Relaxed surfaces of MoZn2 (P63/mmc)

Miller indices refer to the conventional cell with roughly a = 4.9 Å, c = 7.8 Å. A slab's termination, or an adsorbate's site, needn't be the most stable one. Unless it was free, the lattice is the bulk crystal's, which may come from another functional.

A (10-10) slab (24 Mo and 48 Zn atoms), relaxed in PBEsol with the first 28 atoms held:
72
Lattice="9.2701 0 0 4.1681 8.2802 0 0 0 27.2142" pbc="T T F"
Zn 4.635 0 11.501
Zn 7.995 2.07 11.501
Zn 2.084 4.14 11.501
Zn 5.444 6.21 11.501
Zn 5.659 2.1 12.223
Zn 4.42 4.11 12.223
Zn 12.378 6.24 12.223
Zn 11.139 8.251 12.223
Mo 0.442 0.273 12.905
Mo 2.917 1.797 12.905
Zn 9.674 3.105 12.945
Mo 7.161 4.413 12.905
Mo 9.636 5.938 12.905
Zn 7.123 7.245 12.945
Mo 5.077 0.273 14.309
Mo 7.552 1.797 14.309
Zn 5.039 3.105 14.269
Mo 2.526 4.413 14.309
Mo 5.001 5.938 14.309
Zn 11.758 7.245 14.269
Zn 10.294 2.1 14.991
Zn 9.055 4.11 14.991
Zn 7.743 6.24 14.991
Zn 6.504 8.251 14.991
Zn 0 0 15.713
Zn 3.36 2.07 15.713
Zn 6.719 4.14 15.713
Zn 10.079 6.21 15.713
Zn 5.68 4.557 7.649
Zn 10.173 7.325 7.649
Zn 8.176 0.424 7.657
Zn 5.741 1.96 7.743
Zn 3.473 3.238 7.657
Zn 3.195 6.104 7.743
Zn 1.521 1.292 8.401
Zn 8.237 5.438 8.388
Mo 3.915 0.047 8.885
Mo 8.266 2.743 8.883
Mo 10.631 4.2 8.883
Mo 5.725 6.875 8.885
Zn 6.397 0.898 9.83
Zn 3.849 5.04 9.83
Mo 3.82 2.253 10.147
Mo 13.068 7.951 10.147
Mo 6.347 3.813 10.153
Mo 10.538 6.396 10.153
Zn 10.266 2.145 10.644
Zn 7.717 6.282 10.649
Zn 2.211 0.174 10.87
Zn 8.93 4.313 10.869
Zn 6.953 0.064 16.49
Zn 5.737 2.038 16.487
Zn 4.344 4.168 16.49
Zn 3.128 6.142 16.487
Mo 8.498 2.383 17.146
Mo 10.848 3.831 17.146
Mo 5.817 6.441 17.118
Mo 8.429 8.051 17.118
Zn 1.712 0.982 17.213
Zn 8.366 5.228 17.213
Mo 3.881 2.222 18.362
Mo 6.207 3.975 18.362
Mo 10.457 6.593 18.362
Mo 13.068 7.882 18.362
Zn 6.648 1.234 18.771
Zn 3.437 4.967 18.771
Zn 10.307 2.079 19.221
Zn 9.044 4.129 19.223
Zn 2.294 0.039 19.4
Zn 7.788 6.167 19.401
Zn 4.766 0.073 19.761
Zn 5.319 6.126 19.761

A (10-10) slab (12 Mo and 24 Zn atoms), relaxed in PBEsol with the first 12 atoms held:
36
Lattice="4.8629 0 0 0 7.8922 0 0 0 26.4922" pbc="T T F"
Zn 2.431 0 11.501
Zn 2.431 3.946 11.501
Zn 1.181 5.919 12.223
Zn 3.682 5.919 12.223
Mo 0 0.52 12.905
Zn 2.431 1.973 12.945
Mo 0 3.427 12.905
Mo 2.431 4.466 14.309
Zn 0 5.919 14.269
Mo 2.431 7.373 14.309
Zn 1.251 1.973 14.991
Zn 3.612 1.973 14.991
Zn 0 0.033 7.354
Zn 0 3.913 7.354
Zn 1.251 5.919 7.82
Zn 3.612 5.919 7.82
Zn 0 1.973 8.624
Mo 2.431 0.528 8.853
Mo 2.431 3.418 8.853
Zn 2.431 5.919 9.96
Mo 0 4.436 10.117
Mo 0 7.402 10.117
Zn 1.168 1.973 10.777
Zn 3.695 1.973 10.777
Zn 0 0.002 15.683
Zn 0 3.945 15.683
Zn 1.267 5.919 16.462
Zn 3.596 5.919 16.462
Mo 2.431 0.481 17.206
Zn 0 1.973 17.167
Mo 2.431 3.465 17.206
Mo 0 4.46 18.33
Mo 0 7.378 18.33
Zn 2.431 5.919 18.699
Zn 1.213 1.973 19.235
Zn 3.65 1.973 19.235

A (11-20) slab (20 Mo and 40 Zn atoms), relaxed in PBEsol with the first 24 atoms held:
60
Lattice="7.8922 0 0 0 8.4228 0 0 0 25.5563" pbc="T T F"
Zn 0 0 10.972
Zn 3.946 0 10.972
Zn 1.973 1.444 10.972
Mo 4.466 2.808 10.972
Mo 7.373 2.808 10.972
Mo 0.52 5.615 10.972
Mo 3.427 5.615 10.972
Zn 5.919 6.979 10.972
Zn 5.919 0.722 12.223
Zn 1.973 3.489 12.153
Zn 5.919 4.933 12.153
Zn 1.973 7.701 12.223
Mo 0.52 1.404 13.403
Mo 3.427 1.404 13.403
Zn 5.919 2.767 13.403
Zn 0 4.211 13.403
Zn 3.946 4.211 13.403
Zn 1.973 5.655 13.403
Mo 4.466 7.019 13.403
Mo 7.373 7.019 13.403
Zn 5.919 0.722 14.584
Zn 1.973 7.701 14.584
Zn 1.973 3.489 14.654
Zn 5.919 4.933 14.654
Zn 1.973 2.881 7.231
Zn 5.919 5.542 7.231
Zn 5.919 0.316 7.338
Zn 1.973 8.107 7.338
Zn 5.919 2.709 8.163
Zn 1.973 5.714 8.163
Zn 0 4.211 8.361
Zn 3.946 4.211 8.361
Mo 0.469 1.368 8.734
Mo 3.478 1.368 8.734
Mo 4.415 7.055 8.734
Mo 7.424 7.055 8.734
Zn 5.919 0.833 9.714
Zn 1.973 3.568 9.744
Zn 5.919 4.855 9.744
Zn 1.973 7.59 9.714
Zn 1.973 1.455 15.749
Zn 5.919 6.968 15.749
Zn 0 0 15.799
Zn 3.946 0 15.799
Mo 4.424 2.729 15.917
Mo 7.414 2.729 15.917
Mo 0.478 5.694 15.917
Mo 3.468 5.694 15.917
Zn 1.973 3.657 17.098
Zn 5.919 4.765 17.098
Zn 5.919 0.575 17.41
Zn 1.973 7.848 17.41
Mo 0.428 1.636 17.87
Mo 3.518 1.636 17.87
Mo 4.374 6.787 17.87
Mo 7.464 6.787 17.87
Zn 0 4.211 18.544
Zn 3.946 4.211 18.544
Zn 5.919 2.652 18.639
Zn 1.973 5.771 18.639

A (21-30) slab (28 Mo and 56 Zn atoms), relaxed in PBEsol:
84
Lattice="7.8922 0 0 0 12.866 0 0 0 25.7223" pbc="T T F"
Zn 5.872 11.492 7.291
Zn 5.871 5.539 7.374
Zn 4.441 0.552 7.822
Zn 7.305 0.551 7.82
Zn 1.925 3.03 7.786
Mo 0.339 10.729 8.202
Mo 3.513 10.729 8.202
Zn 1.926 0.021 8.372
Zn 1.925 6.11 8.373
Zn 5.872 2.884 8.639
Zn 3.885 4.516 8.612
Zn 7.858 4.516 8.612
Mo 4.347 7.247 8.697
Mo 7.396 7.247 8.697
Zn 1.926 8.526 8.738
Zn 5.872 9.527 8.735
Mo 0.484 2.002 9.681
Mo 3.367 2.002 9.681
Zn 5.871 5.345 9.93
Mo 4.353 11.89 10.086
Mo 7.391 11.891 10.085
Zn 1.925 4.261 10.205
Zn 1.926 10.697 10.283
Zn 3.885 9.209 10.419
Zn 7.858 9.209 10.419
Zn 5.872 1.301 10.466
Zn 5.872 7.79 10.783
Zn 1.926 0.064 10.944
Mo 0.408 6.459 10.857
Mo 3.443 6.459 10.857
Mo 4.409 3.612 11.441
Mo 7.334 3.612 11.441
Zn 5.872 10.152 11.587
Zn 1.926 8.673 11.747
Zn 1.925 2.386 11.919
Zn 3.91 0.91 12.143
Zn 7.832 0.91 12.143
Zn 5.872 5.97 12.238
Zn 5.872 12.38 12.43
Zn 1.925 4.584 12.591
Mo 0.478 10.996 12.607
Mo 3.373 10.996 12.607
Zn 5.872 1.849 13.131
Mo 4.424 8.303 13.115
Mo 7.32 8.303 13.115
Zn 1.925 6.919 13.292
Zn 1.925 0.463 13.484
Zn 3.886 5.523 13.579
Zn 7.857 5.523 13.579
Zn 5.871 4.047 13.803
Zn 5.872 10.626 13.975
Zn 1.926 9.147 14.135
Mo 0.463 2.821 14.282
Mo 3.388 2.821 14.282
Zn 5.872 6.369 14.778
Zn 1.926 11.509 14.94
Mo 4.355 12.84 14.865
Mo 7.389 12.84 14.865
Zn 1.925 5.132 15.256
Zn 3.912 10.09 15.303
Zn 7.831 10.09 15.303
Zn 5.872 8.602 15.44
Zn 5.871 2.172 15.517
Mo 0.406 7.409 15.636
Mo 3.445 7.408 15.637
Zn 1.925 1.088 15.792
Mo 4.43 4.431 16.042
Mo 7.313 4.431 16.041
Zn 1.926 9.772 16.987
Zn 5.872 10.773 16.984
Mo 0.401 12.052 17.025
Mo 3.45 12.052 17.025
Zn 3.911 1.917 17.11
Zn 7.831 1.917 17.11
Zn 1.926 3.549 17.083
Zn 5.871 0.324 17.349
Zn 5.872 6.412 17.35
Mo 4.285 8.57 17.521
Mo 7.459 8.57 17.52
Zn 5.871 3.403 17.937
Zn 0.495 5.881 17.9
Zn 3.359 5.882 17.903
Zn 1.925 0.894 18.348
Zn 1.926 7.807 18.431

A (11-22) slab (20 Mo and 40 Zn atoms), relaxed in PBEsol:
60
Lattice="8.4228 0 0 0 9.2701 0 0 0 24.9302" pbc="T T F"
Zn 1.446 4.936 7.33
Zn 7.679 4.232 8.018
Zn 3.571 4.444 8.105
Zn 4.738 8.846 8.139
Zn 3.986 1.881 8.224
Zn 0.006 6.654 8.168
Zn 1.017 9.18 8.181
Mo 6.908 1.573 8.404
Mo 5.64 6.236 8.407
Mo 1.371 2.582 8.808
Mo 2.784 6.985 8.806
Zn 7.001 8.385 9.139
Zn 5.625 3.705 9.192
Mo 2.763 0.306 10.169
Mo 1.491 4.948 10.165
Zn 7.686 3.258 10.338
Zn 0.022 0.766 10.398
Zn 3.522 3.028 10.379
Zn 4.206 5.372 10.446
Zn 0.671 7.663 10.374
Zn 4.958 7.857 10.369
Mo 5.686 1.249 10.54
Mo 6.933 5.908 10.556
Zn 1.452 2.484 11.495
Zn 2.756 7.121 11.485
Mo 5.603 3.741 12.218
Mo 7.04 8.374 12.246
Zn 3.505 1.857 12.431
Zn 7.705 1.837 12.475
Zn 0 4.168 12.465
Zn 0.718 6.499 12.455
Zn 4.918 6.479 12.5
Zn 4.211 8.803 12.465
Mo 2.82 4.595 12.712
Mo 1.383 9.233 12.685
Zn 5.667 1.215 13.445
Zn 6.97 5.853 13.436
Mo 1.49 2.428 14.374
Mo 2.736 7.087 14.39
Zn 4.217 2.964 14.484
Zn 8.4 7.571 14.532
Zn 3.465 0.48 14.562
Zn 7.752 0.673 14.556
Zn 0.737 5.079 14.593
Zn 4.901 5.308 14.551
Mo 6.932 3.388 14.765
Mo 5.659 8.03 14.761
Zn 2.798 4.631 15.738
Zn 1.422 9.221 15.792
Mo 5.639 1.351 16.125
Mo 7.052 5.754 16.122
Mo 2.783 2.1 16.523
Mo 1.515 6.763 16.526
Zn 4.437 6.455 16.706
Zn 7.406 8.426 16.75
Zn 8.416 1.683 16.762
Zn 4.852 3.893 16.825
Zn 3.684 8.76 16.791
Zn 0.744 4.104 16.912
Zn 6.977 3.4 17.601

A (10-12) slab (32 Mo and 64 Zn atoms), relaxed in PBEsol:
96
Lattice="9.7258 0 0 0 11.5425 0 0 0 26.0981" pbc="T T F"
Zn 9.33 1.201 7.09
Zn 7.467 7.963 7.367
Zn 4.776 5.435 7.696
Zn 9.6 5.582 7.734
Zn 6.006 10.107 8.011
Zn 1.175 10.236 8.049
Zn 8.504 10.359 7.981
Zn 3.701 10.627 8.035
Mo 6.813 1.117 8.091
Mo 2.067 1.187 8.146
Zn 8.454 3.369 8.602
Zn 3.632 3.35 8.748
Mo 5.08 7.686 8.858
Mo 0.055 7.876 8.892
Zn 6.064 3.512 9.008
Zn 1.191 3.552 9.007
Mo 2.388 5.988 9.069
Mo 7.202 6.046 9.088
Zn 2.59 8.638 9.344
Mo 0.158 0.961 9.621
Mo 4.958 0.971 9.595
Zn 7.356 8.767 9.758
Zn 7.353 11.133 10.138
Zn 4.813 5.23 10.209
Zn 9.632 5.236 10.189
Zn 2.477 11.032 10.173
Zn 7.4 2.134 10.54
Zn 2.512 2.138 10.59
Mo 0.03 9.744 10.737
Mo 4.897 9.729 10.749
Zn 1.311 7.316 11.131
Zn 3.648 7.29 11.117
Zn 8.509 7.227 11.171
Zn 6.162 7.25 11.228
Mo 2.415 4.749 11.409
Mo 7.267 4.705 11.488
Mo 0.041 2.964 11.756
Mo 4.919 2.962 11.762
Zn 1.228 0.452 12.082
Zn 3.714 0.452 12.084
Zn 6.092 0.455 12.071
Zn 8.565 0.459 12.097
Mo 2.502 9.498 12.409
Mo 7.348 9.502 12.446
Zn 0.054 5.668 12.609
Zn 4.874 5.673 12.621
Zn 7.337 2.319 13.044
Zn 0.03 8.095 13.036
Zn 2.474 2.327 13.054
Zn 4.893 8.094 13.062
Zn 0.011 10.516 13.478
Zn 4.917 10.52 13.489
Mo 2.485 6.687 13.652
Mo 7.365 6.691 13.689
Zn 1.229 4.191 14.027
Zn 3.702 4.188 14.001
Zn 6.091 4.194 14.016
Zn 8.577 4.195 14.014
Mo 0.057 1.684 14.336
Mo 4.904 1.683 14.342
Mo 2.404 11.483 14.611
Mo 7.277 11.439 14.689
Zn 1.3 8.938 14.871
Zn 3.646 8.962 14.927
Zn 6.174 8.873 14.967
Zn 8.511 8.899 14.981
Mo 0.034 6.46 15.349
Mo 4.893 6.445 15.361
Zn 7.375 2.509 15.509
Zn 2.537 2.512 15.558
Zn 7.34 5.156 15.925
Zn 4.769 10.952 15.909
Zn 9.675 10.958 15.889
Zn 2.49 5.056 15.961
Zn 2.493 7.422 16.34
Mo 0.095 3.675 16.503
Mo 5.021 3.685 16.477
Zn 7.453 7.551 16.754
Mo 2.339 10.142 17.01
Mo 7.251 10.201 17.029
Zn 1.201 1.134 17.09
Zn 6.054 1.094 17.091
Mo 4.918 8.313 17.206
Mo 0.217 8.503 17.24
Zn 8.495 1.296 17.35
Zn 3.591 1.277 17.496
Mo 1.95 3.529 18.007
Mo 6.93 3.459 17.952
Zn 6.038 5.953 18.049
Zn 8.564 5.562 18.063
Zn 3.641 5.83 18.117
Zn 1.143 6.082 18.087
Zn 4.737 10.606 18.364
Zn 9.639 10.754 18.402
Zn 2.604 8.226 18.731
Zn 4.467 3.445 19.008

A (10-13) slab (20 Mo and 40 Zn atoms), relaxed in PBEsol with the first 24 atoms held:
60
Lattice="4.8629 0 0 2.4314 14.8966 0 0 0 25.1307" pbc="T T F"
Zn 2.431 12.114 10.733
Zn 2.431 0.609 10.94
Zn 4.863 4.002 11.147
Mo 2.431 7.738 11.752
Zn 3.682 10.277 11.88
Zn 6.044 10.277 11.88
Mo 4.863 12.85 11.987
Zn 4.863 6.272 12.055
Mo 2.431 14.591 12.124
Zn 1.181 2.267 12.231
Zn 3.682 2.267 12.231
Mo 2.431 4.806 12.359
Zn 4.863 8.542 12.964
Zn 2.431 11.934 13.171
Zn 2.431 0.43 13.378
Mo 4.863 4.166 13.984
Zn 1.251 6.705 14.111
Zn 3.612 6.705 14.111
Mo 2.431 9.278 14.218
Zn 2.431 2.7 14.287
Mo 4.863 11.019 14.355
Zn 3.682 13.592 14.462
Zn 6.044 13.592 14.462
Mo 4.863 1.234 14.59
Zn 1.213 2.546 7.124
Zn 3.65 2.546 7.124
Zn 4.863 13.209 7.476
Mo 4.863 0.03 7.624
Zn 3.68 9.568 7.59
Zn 6.045 9.568 7.59
Mo 2.431 4.932 7.871
Mo 4.863 6.92 7.982
Mo 2.431 11.968 8.119
Zn 2.431 0.812 8.364
Zn 4.863 4.176 8.559
Zn 2.431 7.572 8.59
Mo 4.863 11.294 9.459
Mo 4.863 1.446 9.666
Zn 3.643 13.827 9.674
Zn 6.083 13.827 9.674
Mo 2.431 3.364 9.791
Zn 2.431 9.759 9.807
Zn 1.262 5.88 10.049
Zn 3.601 5.88 10.049
Mo 4.863 8.34 10.01
Zn 2.431 4.92 15.169
Zn 4.863 8.463 15.403
Zn 2.431 11.572 15.683
Mo 2.431 0.577 16.061
Mo 4.863 5.689 16.242
Mo 2.431 7.507 16.37
Mo 4.863 12.358 16.45
Zn 1.202 3.15 16.539
Zn 3.661 3.15 16.539
Zn 2.431 13.793 16.704
Zn 3.643 9.918 17.075
Zn 6.082 9.918 17.075
Zn 4.863 1.151 17.323
Zn 2.431 5.265 17.631
Zn 4.863 7.711 17.815

A (11-21) slab (20 Mo and 40 Zn atoms), relaxed in PBEsol with the first 21 atoms held:
60
Lattice="8.4228 0 0 4.2114 8.2582 0 0 0 26.1651" pbc="T T F"
Mo 9.827 6.33 11.17
Zn 4.211 6.826 11.323
Mo 7.019 7.323 11.476
Zn 6.979 0.454 11.904
Zn 3.489 4.573 11.937
Zn 7.701 4.593 11.871
Mo 2.808 1.843 12.332
Zn 8.423 2.339 12.485
Mo 5.615 2.836 12.638
Zn 4.933 0.106 13.033
Zn 0.722 0.086 13.099
Zn 9.867 4.225 13.066
Mo 5.615 5.614 13.494
Zn 8.423 6.111 13.647
Mo 11.23 6.607 13.8
Zn 3.489 3.877 14.194
Zn 6.979 7.996 14.228
Zn 7.701 3.857 14.261
Mo 7.019 1.127 14.656
Zn 4.211 1.624 14.809
Mo 1.404 2.12 14.962
Zn 3.82 6.131 7.287
Zn 8.328 3.593 7.832
Mo 2.659 3.325 8.067
Zn 9.873 5.665 8.051
Zn 8.949 1.224 8.198
Zn 5.198 1.612 8.237
Mo 5.577 4.29 8.325
Zn 8.496 7.51 8.807
Mo 5.602 6.914 9.079
Zn 2.759 1.045 9.343
Mo 11.196 7.97 9.308
Zn 7.77 5.304 9.519
Zn 3.392 5.337 9.554
Mo 6.99 2.558 9.99
Zn 4.202 2.976 10.211
Mo 9.893 3.506 10.206
Zn 0.742 0.875 10.647
Zn 4.891 0.728 10.736
Zn 5.667 4.918 10.828
Zn 5.674 3.525 15.315
Zn 4.908 7.733 15.405
Zn 9.117 7.544 15.533
Mo 9.924 4.906 15.893
Zn 4.197 5.485 15.872
Mo 6.929 5.892 16.1
Zn 3.429 3.081 16.564
Zn 7.764 3.236 16.663
Zn 11.166 7.384 16.706
Mo 2.794 0.422 16.882
Mo 5.662 1.514 17.018
Zn 8.448 1.005 17.238
Mo 5.559 4.334 17.812
Zn 4.857 6.943 17.944
Zn 1.502 2.743 18.04
Mo 2.801 5.086 18.059
Zn 9.134 7.308 18.072
Zn 8.576 4.825 18.383
Zn 3.886 2.325 18.818
Zn 6.961 6.507 18.84

A (20-21) slab (24 Mo and 48 Zn atoms), relaxed in PBEsol with the first 26 atoms held:
72
Lattice="4.8629 0 0 2.4314 16.3365 0 0 0 26.3141" pbc="T T F"
Zn 2.431 2.727 10.886
Mo 2.431 15.391 11.359
Zn 3.682 8.632 11.714
Zn 6.044 8.632 11.714
Mo 4.863 11.216 11.698
Zn 2.431 0.448 11.773
Zn 2.431 6.54 11.903
Zn 2.431 12.631 12.034
Mo 4.863 1.863 12.108
Zn 1.181 4.447 12.092
Zn 3.682 4.447 12.092
Mo 4.863 14.025 12.448
Zn 2.431 10.353 12.921
Mo 4.863 6.68 13.394
Mo 2.431 2.505 13.733
Zn 3.682 16.258 13.749
Zn 6.044 16.258 13.749
Zn 2.431 8.074 13.807
Zn 2.431 14.165 13.938
Zn 4.863 3.92 14.069
Mo 4.863 9.489 14.143
Zn 3.682 12.073 14.127
Zn 6.044 12.073 14.127
Mo 2.431 5.314 14.482
Zn 4.863 1.641 14.955
Mo 4.863 14.305 15.428
Zn 4.863 1.542 7.488
Zn 3.602 9.666 7.526
Zn 6.124 9.666 7.526
Mo 2.431 0.239 7.579
Zn 4.863 13.876 7.644
Zn 1.22 5.284 7.844
Zn 3.643 5.284 7.844
Zn 4.863 7.506 7.865
Mo 2.431 12.319 7.952
Mo 2.431 2.819 8.247
Mo 2.431 15.115 8.472
Zn 4.863 11.514 8.662
Mo 2.431 7.748 9.364
Zn 1.149 1.012 9.704
Zn 3.714 1.012 9.704
Mo 4.863 3.553 9.651
Zn 4.863 9.204 9.706
Zn 2.431 5.053 9.936
Zn 4.863 15.251 9.877
Mo 2.431 10.654 9.966
Zn 3.643 13.177 10.084
Zn 6.083 13.177 10.084
Mo 4.863 6.38 10.33
Zn 1.22 7.528 15.749
Zn 3.642 7.528 15.749
Zn 4.863 5.454 15.949
Mo 2.431 10.05 15.852
Zn 2.431 15.683 15.927
Mo 2.431 0.821 16.121
Zn 4.863 11.503 16.136
Zn 1.283 3.347 16.158
Zn 3.58 3.347 16.158
Mo 2.431 12.987 16.452
Zn 4.863 9.201 17.137
Mo 2.431 5.613 17.342
Mo 4.863 1.556 17.65
Mo 2.431 8.451 17.868
Zn 4.863 13.12 17.985
Zn 3.625 15.211 17.981
Zn 6.101 15.211 17.981
Zn 4.863 6.861 18.169
Mo 4.863 4.183 18.261
Zn 3.598 11.003 18.335
Zn 6.128 11.003 18.335
Zn 2.431 3.157 18.483
Zn 2.431 0.811 18.837

A (10-11) slab (24 Mo and 48 Zn atoms), relaxed in PBEsol with the first 26 atoms held:
72
Lattice="9.2701 0 0 -2.551 9.3853 0 0 0 25.7265" pbc="T T F"
Zn 6.719 1.826 11.005
Zn 5.444 6.519 11.005
Zn -0.215 1.165 11.297
Zn -0.871 3.579 11.297
Zn -1.491 5.858 11.297
Zn -2.147 8.271 11.297
Mo 2.526 0.687 11.869
Mo 1.251 5.379 11.869
Zn 3.144 3.374 12.518
Mo 5.886 4.119 12.489
Zn 1.869 8.067 12.518
Mo 4.61 8.812 12.489
Zn 0.809 2.739 12.863
Zn -0.467 7.432 12.863
Mo 5.001 1.359 13.238
Zn 7.743 2.105 13.208
Mo 3.726 6.052 13.238
Zn 6.467 6.797 13.208
Mo 0.366 0.1 13.857
Mo -0.909 4.792 13.857
Zn 2.488 1.9 14.429
Zn 1.832 4.314 14.429
Zn 1.213 6.593 14.429
Zn 0.557 9.006 14.429
Zn 4.168 3.653 14.721
Zn 2.893 8.345 14.721
Zn 1.462 1.684 7.432
Zn -0.391 8.649 7.426
Zn 0.951 3.974 7.533
Zn 0.326 6.421 7.487
Zn 6.368 9.268 7.452
Zn 5.888 1.584 8.508
Mo 3.82 3.591 8.471
Zn 4.551 6.304 8.537
Mo 2.312 8.147 8.453
Zn 3.447 0.965 8.838
Mo 8.456 2.214 8.927
Mo 7.085 7.056 8.923
Zn 2.073 5.569 9.091
Zn -0.516 4.919 9.265
Zn 1.123 0.292 9.513
Mo 6.131 4.191 9.604
Mo 4.992 8.914 9.597
Mo 1.692 2.966 10.087
Mo 0.437 7.669 10.069
Zn 5.021 0.102 10.7
Zn 4.363 2.431 10.728
Zn 3.126 7.162 10.732
Zn 3.745 4.797 10.76
Zn 7.142 0.684 15.026
Zn 6.486 3.01 14.995
Zn 5.867 5.374 14.966
Zn 5.248 7.74 14.998
Mo -1.35 7.206 15.64
Mo -0.095 2.503 15.657
Mo 4.62 1.257 16.13
Mo 3.48 5.981 16.122
Zn 1.77 0.494 16.213
Zn 0.858 5.253 16.461
Zn 7.539 4.602 16.636
Mo 2.526 3.116 16.804
Mo 1.156 7.957 16.799
Zn 6.165 9.206 16.889
Zn 5.061 3.867 17.189
Zn 3.724 8.587 17.219
Mo 7.299 2.025 17.273
Mo 5.791 6.58 17.256
Zn 0.016 3.751 18.239
Zn -0.609 6.198 18.194
Zn 3.244 0.903 18.274
Zn 0.733 1.522 18.3
Zn -1.12 8.488 18.294

A (11-23) slab (24 Mo and 48 Zn atoms), relaxed in PBEsol with the first 28 atoms held:
72
Lattice="8.4228 0 0 4.2114 10.7468 0 0 0 24.9409" pbc="T T F"
Zn 8.423 8.694 10.509
Zn 3.489 0.245 10.929
Mo 5.615 9.075 10.861
Zn 7.701 0.197 10.981
Mo 5.615 2.114 11.049
Zn 2.767 5.594 10.955
Zn 8.423 2.495 11.401
Mo 2.808 2.877 11.754
Zn 9.145 4.793 11.822
Zn 9.867 10.143 11.848
Zn 4.933 4.746 11.873
Mo 7.019 6.662 11.942
Zn 4.211 7.043 12.294
Mo 9.827 7.425 12.647
Zn 6.979 3.944 12.741
Zn 11.912 9.341 12.715
Mo 1.404 0.463 12.834
Zn 7.701 9.294 12.766
Zn 4.211 0.845 13.187
Mo 7.019 1.226 13.54
Zn 4.933 3.143 13.608
Zn 5.655 8.492 13.633
Zn 9.145 3.095 13.659
Mo 2.808 5.012 13.727
Zn 8.423 5.393 14.08
Mo 5.615 5.775 14.432
Zn 2.767 2.294 14.526
Zn 7.701 7.691 14.501
Zn 7.736 3.575 7.231
Zn 3.316 3.881 7.309
Zn 11.146 8.885 7.409
Mo 1.417 1.975 7.633
Zn 8.63 5.746 7.706
Mo 5.726 5.247 7.841
Zn 5.543 2.601 7.873
Zn 4.929 8.013 7.952
Zn 8.999 8.28 8.05
Mo 2.81 6.336 8.407
Zn 4.245 10.382 8.538
Mo 6.871 9.938 8.688
Zn 3.603 1.711 8.999
Zn 6.978 7.279 9.011
Zn 7.556 1.926 9.076
Mo 9.827 10.631 9.219
Mo 9.815 3.694 9.268
Zn 4.183 4.061 9.641
Mo 6.908 4.576 9.896
Zn 4.94 6.546 10.026
Zn 1.439 1.074 10.102
Zn 9.09 6.389 10.055
Mo 11.187 8.273 10.162
Zn 3.451 7.523 14.571
Mo 9.887 9.513 14.703
Zn 4.19 9.932 14.982
Mo 6.983 10.398 15.348
Zn 0.612 1.46 15.375
Mo 7.055 3.387 15.42
Zn 5.009 1.437 15.527
Zn 9.834 6.767 15.572
Zn 4.161 3.764 16.012
Mo 9.908 4.034 15.979
Mo 5.59 7.735 16.186
Zn 7.793 5.796 16.533
Zn 7.001 0.728 16.724
Zn 3.442 6.099 16.673
Mo 11.019 8.839 16.76
Zn 8.184 8.3 16.862
Mo 2.649 1.607 16.977
Zn 5.643 5.225 17.215
Zn 5.072 10.279 17.311
Zn 8.971 10.514 17.304
Zn 8.537 2.543 17.62
